Relaxed structures from a DFT study of Cu on Ge's site at the 90° Shockley partial in Ge (Fd-3m)

They can include metastable forms and reference structures, such as a clean host or a free molecule. Learned potentials proposed many of the starting structures, and made any amorphous part.

The defect in the dipole's cell (CuGe575, charge -1), relaxed in r2SCAN:
576
Lattice="19.6782 -19.7375 0.0104 21.9969 19.7375 -0.0297 0 0 16.0607" pbc="T T T"
Ge 20.505 -16.855 0.015
Ge 22.786 -16.02 0.012
Ge 15.742 -13.557 0.009
Ge 22.696 -13.562 0.008
Ge 18.058 -12.733 0.011
Ge 24.975 -12.697 0.005
Ge 11.012 -10.296 0.012
Ge 18.025 -10.266 0.008
Ge 24.946 -10.255 0.002
Ge 20.346 -9.448 0.006
Ge 20.376 -6.985 0.007
Ge 15.733 -6.156 0.001
Ge 22.7 -6.164 0.003
Ge 29.571 -6.211 0.009
Ge 8.611 -6.147 0.008
Ge 29.594 -3.775 0.021
Ge 36.287 -3.768 -0.008
Ge 15.835 -3.686 0.001
Ge 22.806 -3.701 0.002
Ge 3.823 -2.88 0.021
Ge 18.208 -2.875 0.001
Ge 25.136 -2.878 -0.005
Ge 18.528 -0.422 0.008
Ge 1.121 0.414 0.034
Ge 20.865 0.418 -0.01
Ge 35.534 2.847 0.002
Ge 7.675 2.917 -0.006
Ge 21.165 2.871 0.001
Ge 14.363 3.022 0.015
Ge 23.518 3.695 0.003
Ge 37.837 3.713 -0.015
Ge 16.665 3.77 0.003
Ge 30.677 6.047 0.022
Ge 16.723 6.208 0.006
Ge 23.62 6.157 -0.001
Ge 33.01 6.937 -0.011
Ge 19.03 7.011 -0.002
Ge 25.966 6.959 0.004
Ge 25.988 9.432 -0.003
Ge 12.158 9.462 -0.014
Ge 19.045 9.46 0.002
Ge 14.453 10.272 0.023
Ge 21.351 10.283 -0.007
Ge 28.321 10.251 0.009
Ge 21.309 12.741 -0.009
Ge 28.29 12.731 -0.006
Ge 16.704 13.53 -0.011
Ge 23.616 13.562 -0.011
Ge 23.516 16.023 -0.012
Ge 18.87 16.84 -0.01
Ge 31.865 -2.906 0.138
Ge 3.489 -0.415 0.083
Ge 7.949 0.448 0.072
Ge 30.706 3.53 0.102
Ge 14.417 12.709 0.059
Ge 13.927 0.644 0.274
Ge 32.258 -0.485 0.603
Ge 11.607 0.65 1.304
Ge 34.637 -0.574 1.752
Ge 11.046 3.003 1.841
Ge 12.198 -6.082 1.942
Ge 12.233 -3.577 1.874
Ge 24.358 0.396 1.937
Ge 8.718 7.069 1.937
Ge 17.045 -16.849 2.02
Ge 19.339 -16.016 2.023
Ge 19.235 -13.558 2.017
Ge 26.127 -13.527 1.998
Ge 14.525 -12.772 2.017
Ge 21.537 -12.735 2.014
Ge 14.515 -10.282 2.009
Ge 21.501 -10.279 2.011
Ge 28.377 -10.246 1.982
Ge 16.85 -9.452 2.018
Ge 30.69 -9.489 2.003
Ge 9.842 -9.441 2.023
Ge 23.803 -9.448 2.011
Ge 30.676 -7.069 2.011
Ge 16.881 -6.975 2.021
Ge 23.827 -7 2.01
Ge 9.844 -6.93 2.01
Ge 19.224 -6.164 2.016
Ge 26.134 -6.19 2.003
Ge 5.029 -3.692 2.033
Ge 19.331 -3.697 2.02
Ge 26.209 -3.746 2.003
Ge 28.512 -2.97 2.039
Ge 35.163 -2.96 2.004
Ge 21.68 -2.873 2.009
Ge 7.352 -2.829 2.042
Ge 14.679 -2.814 1.986
Ge 29.034 -0.585 1.985
Ge 21.981 -0.419 1.989
Ge 17.497 0.427 2.038
Ge 39.349 0.422 1.989
Ge 24.685 2.85 1.993
Ge 4.266 2.886 2.014
Ge 17.726 2.885 2.014
Ge 27.091 3.614 1.99
Ge 34.219 3.585 1.995
Ge 20.05 3.706 2.009
Ge 6.511 3.768 1.979
Ge 13.276 3.901 1.996
Ge 27.148 6.102 1.995
Ge 34.192 6.086 1.991
Ge 20.151 6.165 2.005
Ge 13.302 6.306 2.009
Ge 29.512 6.9 2.035
Ge 15.609 7.044 2.013
Ge 22.473 6.991 2.003
Ge 29.515 9.41 2.011
Ge 15.607 9.474 2.024
Ge 22.501 9.454 2.003
Ge 17.9 10.292 2.007
Ge 24.825 10.273 2.001
Ge 17.853 12.737 2.006
Ge 24.794 12.741 1.999
Ge 20.143 13.561 1.999
Ge 27.115 13.575 2.001
Ge 20.036 16.012 1.992
Ge 22.319 16.848 1.992
Ge 22.001 19.31 2.002
Ge 32.946 -6.226 2.09
Ge 15.181 -0.383 2.084
Ge 4.666 0.433 2.088
Ge 31.906 2.569 2.094
Ge 32.892 -3.789 2.159
Ge 7.082 -0.357 2.196
Cu 31.159 0.333 2.481
Ge 11.743 -0.356 3.608
Ge 35.72 0.367 3.829
Ge 11.129 -2.764 3.909
Ge 38.144 -0.429 3.934
Ge 27.754 0.317 3.901
Ge 9.89 3.855 3.861
Ge 9.876 6.279 3.921
Ge 20.514 -16.85 4.03
Ge 22.793 -16.01 4.031
Ge 15.734 -13.578 4.02
Ge 22.693 -13.559 4.023
Ge 18.053 -12.747 4.024
Ge 24.981 -12.727 4.017
Ge 11.01 -10.308 4.026
Ge 18.025 -10.28 4.02
Ge 24.943 -10.283 4.015
Ge 20.345 -9.459 4.019
Ge 27.235 -9.461 3.999
Ge 13.337 -9.427 4.007
Ge 20.378 -6.997 4.018
Ge 27.24 -7.033 4.012
Ge 13.352 -6.923 3.985
Ge 29.551 -6.294 4.021
Ge 22.697 -6.168 4.016
Ge 8.682 -6.059 4.029
Ge 15.714 -6.128 4.026
Ge 29.576 -3.889 4.031
Ge 22.803 -3.71 4.012
Ge 36.298 -3.742 4.028
Ge 15.79 -3.646 4.033
Ge 8.668 -3.536 4.022
Ge 3.793 -2.89 4.029
Ge 18.185 -2.86 4.028
Ge 25.124 -2.887 4.007
Ge 3.469 -0.425 4.036
Ge 25.403 -0.435 3.963
Ge 1.14 0.423 4.01
Ge 20.882 0.416 4.03
Ge 28.225 2.759 4.017
Ge 35.5 2.843 3.978
Ge 14.299 2.911 3.98
Ge 21.178 2.871 4.012
Ge 7.624 3.016 4.013
Ge 16.611 3.717 4.016
Ge 23.532 3.691 3.997
Ge 37.819 3.689 3.995
Ge 16.701 6.172 4.018
Ge 23.632 6.16 4.003
Ge 33.003 6.921 4.005
Ge 19.012 6.988 4.01
Ge 25.982 6.965 3.995
Ge 12.163 7.075 4.013
Ge 19.034 9.441 4.008
Ge 26.007 9.448 4.001
Ge 12.152 9.494 4.02
Ge 14.458 10.269 4.033
Ge 21.34 10.271 4.01
Ge 28.346 10.284 4.007
Ge 21.3 12.729 4.006
Ge 28.338 12.784 4.002
Ge 16.701 13.549 4.017
Ge 23.604 13.551 4.003
Ge 23.495 16.009 3.997
Ge 18.876 16.857 3.993
Ge 18.508 -0.406 4.085
Ge 14.038 0.448 4.063
Ge 30.686 3.484 4.067
Ge 30.667 6.019 4.057
Ge 14.429 12.697 4.06
Ge 31.769 -2.892 4.186
Ge 8.05 0.627 4.299
Ge 31.143 -0.508 4.71
Ge 10.361 0.641 5.342
Ge 28.899 -0.656 5.808
Ge 39.334 0.41 5.941
Ge 10.926 2.982 5.87
Ge 17.023 -16.861 6.034
Ge 19.325 -16.029 6.038
Ge 19.227 -13.568 6.034
Ge 26.126 -13.512 6.038
Ge 14.554 -12.74 6.026
Ge 21.53 -12.744 6.032
Ge 14.529 -10.262 6.012
Ge 21.493 -10.287 6.03
Ge 28.387 -10.258 6.001
Ge 23.795 -9.461 6.022
Ge 30.686 -9.461 6.038
Ge 9.839 -9.448 6.033
Ge 16.861 -9.445 6.025
Ge 16.892 -6.975 6.021
Ge 23.813 -7.015 6.025
Ge 30.68 -7.041 6.047
Ge 9.842 -6.941 6.032
Ge 19.233 -6.165 6.024
Ge 26.116 -6.209 6.018
Ge 12.191 -6.091 6.008
Ge 26.174 -3.776 6.022
Ge 5.011 -3.714 6.026
Ge 19.343 -3.702 6.022
Ge 12.219 -3.587 5.984
Ge 28.473 -3.032 6.013
Ge 21.691 -2.873 6.02
Ge 35.153 -2.904 6.029
Ge 7.313 -2.825 6.018
Ge 22.004 -0.422 6.024
Ge 34.858 -0.437 5.96
Ge 24.348 0.412 5.993
Ge 4.272 2.898 6.027
Ge 17.712 2.878 6.027
Ge 24.66 2.865 6.011
Ge 13.237 3.745 5.997
Ge 20.047 3.699 6.016
Ge 27.044 3.655 5.993
Ge 34.311 3.663 6.021
Ge 6.522 3.791 6.042
Ge 27.129 6.131 6.009
Ge 34.233 6.139 6.009
Ge 13.27 6.191 6.005
Ge 20.148 6.162 6.017
Ge 29.485 6.934 6.028
Ge 8.735 7.047 5.956
Ge 15.575 7.001 6.024
Ge 22.476 6.98 6.011
Ge 15.589 9.444 6.036
Ge 22.501 9.444 6.013
Ge 29.504 9.431 6.019
Ge 17.892 10.259 6.015
Ge 24.825 10.258 6.01
Ge 17.857 12.704 6.008
Ge 24.787 12.727 6.007
Ge 20.14 13.561 6.01
Ge 27.106 13.556 6.008
Ge 20.041 16.019 6.004
Ge 22.327 16.851 6.005
Ge 22.026 19.318 5.98
Ge 32.969 -6.239 6.079
Ge 32.927 -3.811 6.119
Ge 14.633 -2.813 6.066
Ge 6.802 -0.386 6.127
Ge 4.498 0.43 6.066
Ge 17.327 0.433 6.094
Ge 31.997 2.779 6.127
Ge 14.899 -0.345 6.202
Ge 32.57 0.361 6.462
Ge 10.228 -0.389 7.621
Ge 10.848 -2.803 7.916
Ge 27.917 0.338 7.869
Ge 36.024 0.381 7.928
Ge 9.893 3.841 7.911
Ge 20.508 -16.856 8.045
Ge 22.789 -16.019 8.044
Ge 15.737 -13.564 8.04
Ge 22.698 -13.56 8.039
Ge 18.055 -12.736 8.043
Ge 24.977 -12.694 8.037
Ge 11.008 -10.3 8.044
Ge 18.023 -10.269 8.039
Ge 24.949 -10.252 8.033
Ge 13.345 -9.455 8.022
Ge 20.344 -9.449 8.037
Ge 27.25 -9.433 8.008
Ge 13.377 -6.966 7.999
Ge 20.374 -6.986 8.038
Ge 27.269 -6.994 8.024
Ge 15.731 -6.157 8.031
Ge 22.698 -6.163 8.033
Ge 29.576 -6.193 8.049
Ge 8.61 -6.146 8.037
Ge 36.311 -3.787 8.007
Ge 8.524 -3.669 8.027
Ge 15.835 -3.687 8.031
Ge 22.802 -3.701 8.035
Ge 3.821 -2.882 8.049
Ge 18.208 -2.876 8.031
Ge 25.132 -2.879 8.025
Ge 18.532 -0.423 8.036
Ge 25.506 -0.432 7.966
Ge 38.33 -0.431 7.989
Ge 20.871 0.418 8.013
Ge 28.214 2.803 7.986
Ge 35.525 2.822 8.028
Ge 7.676 2.916 8.024
Ge 21.166 2.871 8.027
Ge 14.364 3.021 8.045
Ge 23.518 3.694 8.021
Ge 37.827 3.707 8.025
Ge 16.667 3.772 8.032
Ge 30.652 6.079 8.037
Ge 16.723 6.21 8.033
Ge 23.62 6.157 8.024
Ge 9.869 6.263 7.965
Ge 33 6.931 8.014
Ge 12.168 7.038 8.008
Ge 19.031 7.011 8.026
Ge 25.966 6.958 8.021
Ge 25.987 9.431 8.022
Ge 12.16 9.458 8.016
Ge 19.045 9.461 8.027
Ge 28.321 10.249 8.03
Ge 14.456 10.267 8.047
Ge 21.352 10.281 8.021
Ge 21.309 12.74 8.018
Ge 28.289 12.73 8.021
Ge 16.714 13.517 8.013
Ge 23.616 13.56 8.017
Ge 23.514 16.021 8.015
Ge 18.885 16.839 8.014
Ge 29.608 -3.748 8.056
Ge 3.49 -0.417 8.11
Ge 1.123 0.413 8.06
Ge 7.948 0.448 8.102
Ge 30.629 3.579 8.052
Ge 14.425 12.702 8.077
Ge 31.916 -2.973 8.179
Ge 13.93 0.643 8.304
Ge 32.488 -0.638 8.733
Ge 11.608 0.649 9.333
Ge 34.792 -0.625 9.772
Ge 12.233 -3.576 9.904
Ge 11.048 3.002 9.87
Ge 17.049 -16.851 10.049
Ge 19.238 -13.557 10.047
Ge 26.127 -13.529 10.028
Ge 14.506 -12.796 10.046
Ge 21.54 -12.731 10.044
Ge 14.502 -10.298 10.039
Ge 21.504 -10.274 10.041
Ge 28.378 -10.25 10.012
Ge 16.841 -9.463 10.048
Ge 30.692 -9.495 10.031
Ge 23.807 -9.439 10.042
Ge 30.682 -7.078 10.039
Ge 23.833 -6.988 10.04
Ge 9.843 -6.928 10.04
Ge 19.219 -6.168 10.047
Ge 26.143 -6.17 10.032
Ge 12.197 -6.082 9.971
Ge 26.232 -3.717 10.034
Ge 35.217 -3.016 10.041
Ge 21.674 -2.874 10.039
Ge 14.679 -2.813 10.016
Ge 28.794 -0.455 9.993
Ge 21.966 -0.418 10.024
Ge 24.335 0.405 9.975
Ge 39.367 0.421 10.016
Ge 4.267 2.884 10.044
Ge 17.728 2.887 10.044
Ge 24.666 2.857 10.025
Ge 34.174 3.528 10.026
Ge 27.063 3.638 10.02
Ge 20.054 3.706 10.04
Ge 6.511 3.766 10.01
Ge 13.278 3.899 10.026
Ge 27.135 6.12 10.027
Ge 34.161 6.051 10.019
Ge 20.153 6.165 10.035
Ge 13.304 6.304 10.039
Ge 15.611 7.044 10.042
Ge 22.477 6.989 10.033
Ge 8.719 7.066 9.967
Ge 29.508 9.423 10.04
Ge 22.501 9.452 10.033
Ge 17.904 10.287 10.037
Ge 24.826 10.268 10.031
Ge 17.859 12.731 10.035
Ge 24.792 12.738 10.029
Ge 20.148 13.557 10.03
Ge 27.114 13.572 10.031
Ge 20.042 16.008 10.022
Ge 22.323 16.845 10.022
Ge 22.013 19.309 10.032
Ge 19.343 -16.015 10.053
Ge 9.84 -9.438 10.052
Ge 16.875 -6.982 10.051
Ge 32.967 -6.276 10.128
Ge 5.027 -3.694 10.063
Ge 19.326 -3.7 10.051
Ge 28.544 -2.918 10.07
Ge 7.349 -2.83 10.072
Ge 15.185 -0.382 10.114
Ge 4.661 0.431 10.12
Ge 17.502 0.428 10.068
Ge 31.709 2.762 10.132
Ge 29.496 6.92 10.06
Ge 15.609 9.474 10.053
Ge 32.95 -3.855 10.183
Ge 7.078 -0.358 10.227
Ge 31.084 0.356 10.435
Ge 11.744 -0.356 11.637
Ge 11.129 -2.764 11.939
Ge 35.772 0.359 11.862
Ge 9.89 3.853 11.891
Ge 15.731 -13.581 12.048
Ge 24.98 -12.73 12.046
Ge 18.023 -10.282 12.05
Ge 24.94 -10.286 12.044
Ge 20.344 -9.459 12.048
Ge 27.232 -9.467 12.027
Ge 13.336 -9.427 12.037
Ge 20.377 -6.997 12.047
Ge 27.232 -7.04 12.038
Ge 13.351 -6.922 12.014
Ge 29.542 -6.309 12.041
Ge 22.696 -6.166 12.046
Ge 22.8 -3.708 12.042
Ge 25.121 -2.885 12.037
Ge 25.354 -0.428 12.019
Ge 38.176 -0.433 11.968
Ge 1.135 0.421 12.049
Ge 27.671 0.372 11.981
Ge 35.493 2.83 12.007
Ge 14.3 2.911 12.011
Ge 21.178 2.873 12.048
Ge 7.625 3.014 12.044
Ge 16.613 3.717 12.047
Ge 23.533 3.692 12.041
Ge 37.814 3.687 12.016
Ge 16.702 6.173 12.049
Ge 23.632 6.161 12.039
Ge 9.876 6.276 11.95
Ge 33.002 6.924 12.038
Ge 19.014 6.988 12.042
Ge 25.981 6.965 12.039
Ge 12.164 7.07 12.043
Ge 19.035 9.441 12.042
Ge 26.006 9.448 12.037
Ge 12.155 9.488 12.049
Ge 21.341 10.27 12.042
Ge 28.345 10.284 12.045
Ge 21.3 12.728 12.04
Ge 28.337 12.784 12.036
Ge 23.605 13.549 12.035
Ge 23.494 16.008 12.031
Ge 18.891 16.851 12.03
Ge 20.516 -16.852 12.06
Ge 22.794 -16.012 12.061
Ge 22.693 -13.561 12.052
Ge 18.051 -12.749 12.051
Ge 11.008 -10.304 12.055
Ge 8.68 -6.058 12.059
Ge 15.713 -6.128 12.056
Ge 29.563 -3.905 12.054
Ge 36.323 -3.767 12.076
Ge 15.788 -3.646 12.064
Ge 8.667 -3.535 12.052
Ge 3.793 -2.891 12.062
Ge 18.183 -2.86 12.06
Ge 3.466 -0.426 12.071
Ge 18.507 -0.406 12.12
Ge 14.039 0.448 12.092
Ge 20.883 0.417 12.072
Ge 28.174 2.806 12.068
Ge 30.647 6.081 12.103
Ge 14.464 10.255 12.072
Ge 14.442 12.679 12.107
Ge 16.714 13.529 12.056
Ge 31.79 -3.003 12.198
Ge 30.615 3.582 12.166
Ge 8.049 0.625 12.33
Ge 31.215 -0.654 12.718
Ge 10.361 0.64 13.372
Ge 28.92 -0.653 13.796
Ge 10.925 2.982 13.9
Ge 14.53 -10.259 14.042
Ge 28.386 -10.26 14.029
Ge 26.118 -6.207 14.045
Ge 12.191 -6.09 14.038
Ge 26.176 -3.771 14.048
Ge 12.219 -3.586 14.014
Ge 28.479 -3.034 14.037
Ge 7.313 -2.825 14.049
Ge 34.889 -0.441 13.978
Ge 39.322 0.408 13.992
Ge 13.236 3.745 14.028
Ge 34.318 3.671 14.049
Ge 34.237 6.146 14.041
Ge 13.27 6.191 14.036
Ge 8.734 7.045 13.985
Ge 22.475 6.981 14.047
Ge 22.5 9.444 14.047
Ge 24.825 10.259 14.045
Ge 24.787 12.728 14.04
Ge 20.14 13.56 14.046
Ge 27.106 13.556 14.041
Ge 20.043 16.019 14.046
Ge 22.328 16.85 14.042
Ge 22.017 19.317 14.024
Ge 17.023 -16.861 14.059
Ge 19.324 -16.029 14.063
Ge 19.226 -13.568 14.063
Ge 26.125 -13.513 14.068
Ge 14.558 -12.737 14.055
Ge 21.53 -12.744 14.061
Ge 21.493 -10.286 14.059
Ge 23.796 -9.46 14.051
Ge 30.687 -9.465 14.063
Ge 9.839 -9.446 14.065
Ge 16.862 -9.444 14.054
Ge 16.892 -6.974 14.051
Ge 23.814 -7.012 14.053
Ge 30.678 -7.047 14.07
Ge 9.843 -6.94 14.062
Ge 19.234 -6.164 14.054
Ge 32.968 -6.245 14.119
Ge 5.011 -3.714 14.058
Ge 19.343 -3.702 14.053
Ge 21.69 -2.873 14.053
Ge 35.148 -2.911 14.055
Ge 14.632 -2.812 14.097
Ge 22.005 -0.421 14.071
Ge 4.497 0.429 14.099
Ge 17.324 0.433 14.127
Ge 24.35 0.412 14.064
Ge 31.992 2.817 14.147
Ge 4.272 2.897 14.058
Ge 17.712 2.879 14.059
Ge 24.662 2.865 14.061
Ge 20.046 3.7 14.051
Ge 27.048 3.655 14.079
Ge 6.522 3.79 14.072
Ge 27.129 6.131 14.06
Ge 20.148 6.162 14.051
Ge 29.483 6.94 14.094
Ge 15.576 6.998 14.059
Ge 15.591 9.44 14.077
Ge 29.504 9.435 14.063
Ge 17.893 10.257 14.053
Ge 17.858 12.702 14.054
Ge 32.921 -3.817 14.18
Ge 6.801 -0.386 14.159
Ge 14.897 -0.344 14.233
Ge 32.61 0.406 14.382
Ge 10.229 -0.389 15.651
Ge 10.849 -2.803 15.946
Ge 9.892 3.843 15.941
Ge 27.247 -9.438 16.036
Ge 13.379 -6.963 16.029
Ge 25.572 -0.44 16.009
Ge 38.288 -0.433 16.036
Ge 28.04 0.285 15.959
Ge 35.968 0.392 15.993
Ge 28.278 2.767 16.039
Ge 9.868 6.265 15.995
Ge 12.166 7.041 16.039
Ge 13.348 -9.451 16.053
Ge 27.263 -7.001 16.052
Ge 8.525 -3.67 16.058
